Relaxed structures: Fm-3m KI(100) on I4/mmm Sr4P2O(001)

5 cells of KI(100) on 5 of Sr4P2O(001), with [03-1] along [2-10]; the film is strained by −3.3% and −3.3% in the plane and +0.5% along its normal. The learned potential PET-MAD placed the film on the substrate, for up to three pairs of terminations. DFT then relaxed up to 6 Å on each side of the interface, with the rest of the substrate held and the rest of the film rigid, and the same atoms of each slab alone.

The interface (30 I, 30 K, 15 O, 30 P and 60 Sr atoms), relaxed in r2SCAN+rVV10:
165
Lattice="4.796 9.592 0 -9.592 4.796 0 0 0 56" pbc="T T F"
Sr 0.003 0.01 6.742
Sr -4.793 4.806 6.742
Sr 0.003 4.806 6.742
Sr -4.793 9.601 6.742
Sr 0.003 9.601 6.742
P -2.405 2.393 7.308
P -7.2 7.189 7.308
P -2.404 7.189 7.308
P 2.391 7.189 7.308
P -2.405 11.985 7.308
O -4.797 4.795 9.334
O -0.001 4.795 9.334
O -4.797 9.591 9.334
O -0.001 9.591 9.334
O 4.795 9.591 9.334
Sr -0.003 2.398 9.454
Sr -7.195 4.796 9.451
Sr -2.399 4.796 9.451
Sr 2.397 4.796 9.451
Sr -4.799 7.194 9.454
Sr -0.003 7.194 9.454
Sr -2.399 9.592 9.451
Sr 2.397 9.592 9.451
Sr -4.799 11.99 9.454
Sr -0.003 11.99 9.454
P -2.398 2.398 11.662
P -7.194 7.194 11.662
P -2.398 7.194 11.662
P 2.398 7.194 11.662
P -2.398 11.99 11.662
Sr 0 0 12.298
Sr -4.796 4.796 12.298
Sr 0 4.796 12.298
Sr -4.796 9.592 12.298
Sr 0 9.592 12.298
Sr -2.398 2.398 14.69
Sr -7.194 7.194 14.69
Sr -2.398 7.194 14.69
Sr 2.398 7.194 14.69
Sr -2.398 11.99 14.69
P 0 0 15.326
P -4.796 4.796 15.326
P 0 4.796 15.326
P -4.796 9.592 15.326
P 0 9.592 15.326
Sr -4.796 2.398 17.481
O -2.398 2.398 17.481
Sr 0 2.398 17.481
Sr -7.194 4.796 17.481
Sr -2.398 4.796 17.481
Sr 2.398 4.796 17.481
O -7.194 7.194 17.481
Sr -4.796 7.194 17.481
O -2.398 7.194 17.481
Sr 0 7.194 17.481
O 2.398 7.194 17.481
Sr -2.398 9.592 17.481
Sr 2.398 9.592 17.481
Sr -4.796 11.99 17.481
O -2.398 11.99 17.481
P 0 0 19.636
P -4.796 4.796 19.636
P 0 4.796 19.636
P -4.796 9.592 19.636
P 0 9.592 19.636
Sr -2.398 2.398 20.272
Sr -7.194 7.194 20.272
Sr -2.398 7.194 20.272
Sr 2.398 7.194 20.272
Sr -2.398 11.99 20.272
Sr 0 0 22.664
Sr -4.796 4.796 22.664
Sr 0 4.796 22.664
Sr -4.796 9.592 22.664
Sr 0 9.592 22.664
P -2.398 2.398 23.3
P -7.194 7.194 23.3
P -2.398 7.194 23.3
P 2.398 7.194 23.3
P -2.398 11.99 23.3
Sr 0.021 2.397 25.422
Sr -2.401 4.776 25.42
Sr 2.398 4.819 25.426
Sr -0.022 7.195 25.424
Sr -4.793 7.197 25.535
Sr 2.4 9.59 25.537
O 0.004 0.028 25.641
Sr -7.17 4.772 25.566
O -4.77 4.795 25.639
O -0.002 4.794 25.564
O -4.823 9.594 25.632
Sr -2.419 9.615 25.579
O 0.002 9.567 25.634
Sr -4.774 12.012 25.574
Sr -0.023 11.967 25.575
P -7.219 7.215 27.649
P -2.36 7.174 27.637
P 2.37 7.155 27.641
P -2.403 11.993 27.613
P -2.379 2.43 27.65
Sr -0.018 4.792 28.081
Sr 0.043 0.25 28.221
Sr -4.555 4.782 28.217
Sr -0.002 9.345 28.22
Sr -5.048 9.617 28.222
K -3.698 2.044 31.387
K -6.684 5.895 31.426
K -2.755 8.683 31.446
I -0.376 1.484 31.543
I -3.317 5.334 31.535
K -5.706 12.502 31.481
I 0.538 8.287 31.557
I -6.107 9.216 31.565
I -2.297 12.092 31.785
K 0.091 4.895 31.935
K -0.392 1.498 35.129
I -3.721 2.026 35.057
K -3.309 5.366 35.121
I -6.644 5.877 35.063
K 0.565 8.288 35.137
I -2.777 8.702 35.065
K -6.112 9.205 35.144
I -5.691 12.548 35.072
I 0.087 4.894 35.23
K -2.304 12.085 35.171
I -0.391 1.535 38.646
K -3.748 2.014 38.646
K 0.089 4.892 38.646
I -3.268 5.372 38.646
K -6.626 5.851 38.646
I 0.568 8.249 38.646
K -2.789 8.729 38.646
I -6.146 9.208 38.646
I -2.309 12.086 38.646
K -5.666 12.566 38.646
K -0.391 1.535 42.171
I -3.748 2.014 42.171
I 0.089 4.892 42.171
K -3.268 5.372 42.171
I -6.626 5.851 42.171
K 0.568 8.249 42.171
I -2.789 8.729 42.171
K -6.146 9.208 42.171
K -2.309 12.086 42.171
I -5.666 12.566 42.171
I -0.381 1.542 45.671
K -3.74 2.02 45.7
K 0.097 4.897 45.7
I -3.259 5.378 45.671
K -6.618 5.856 45.7
I 0.578 8.256 45.671
K -2.781 8.734 45.7
I -6.136 9.215 45.671
I -2.3 12.093 45.671
K -5.658 12.571 45.7
K -0.386 1.54 49.167
I -3.744 2.021 49.227
I 0.093 4.898 49.227
K -3.263 5.376 49.167
I -6.621 5.857 49.227
K 0.573 8.254 49.167
I -2.784 8.735 49.227
K -6.141 9.213 49.167
K -2.304 12.091 49.167
I -5.662 12.572 49.227

The strained slab of Fm-3m KI(100) alone (30 I and 30 K atoms), relaxed in r2SCAN+rVV10:
60
Lattice="4.796 9.592 0 -9.592 4.796 0 0 0 30.72" pbc="T T F"
I -0.379 1.55 6.542
I -3.256 5.387 6.542
I 0.58 8.264 6.542
I -6.134 9.223 6.542
I -2.297 12.101 6.542
K -3.735 2.028 6.61
K 0.101 4.905 6.61
K -6.613 5.865 6.61
K -2.776 8.742 6.61
K -5.654 12.579 6.61
K -0.38 1.544 10.07
I -3.738 2.024 10.101
I 0.099 4.902 10.101
K -3.258 5.381 10.07
I -6.615 5.861 10.101
K 0.579 8.258 10.07
I -2.779 8.739 10.101
K -6.135 9.218 10.07
K -2.299 12.095 10.07
I -5.656 12.575 10.101
I -0.384 1.542 13.597
K -3.741 2.022 13.597
K 0.096 4.899 13.597
I -3.262 5.379 13.597
K -6.619 5.858 13.597
I 0.575 8.256 13.597
K -2.782 8.736 13.597
I -6.139 9.216 13.597
I -2.302 12.093 13.597
K -5.66 12.573 13.597
K -0.384 1.542 17.122
I -3.741 2.022 17.122
I 0.096 4.899 17.122
K -3.262 5.379 17.122
I -6.619 5.858 17.122
K 0.575 8.256 17.122
I -2.782 8.736 17.122
K -6.139 9.216 17.122
K -2.302 12.093 17.122
I -5.66 12.573 17.122
I -0.374 1.549 20.622
I -3.252 5.385 20.622
I 0.585 8.263 20.622
I -6.13 9.222 20.622
I -2.293 12.1 20.622
K -3.733 2.027 20.651
K 0.104 4.904 20.651
K -6.611 5.864 20.651
K -2.774 8.741 20.651
K -5.652 12.578 20.651
K -0.379 1.547 24.118
K -3.257 5.383 24.118
K 0.58 8.261 24.118
K -6.134 9.22 24.118
K -2.297 12.098 24.118
I -3.737 2.028 24.178
I 0.1 4.905 24.178
I -6.614 5.865 24.178
I -2.778 8.742 24.178
I -5.655 12.579 24.178
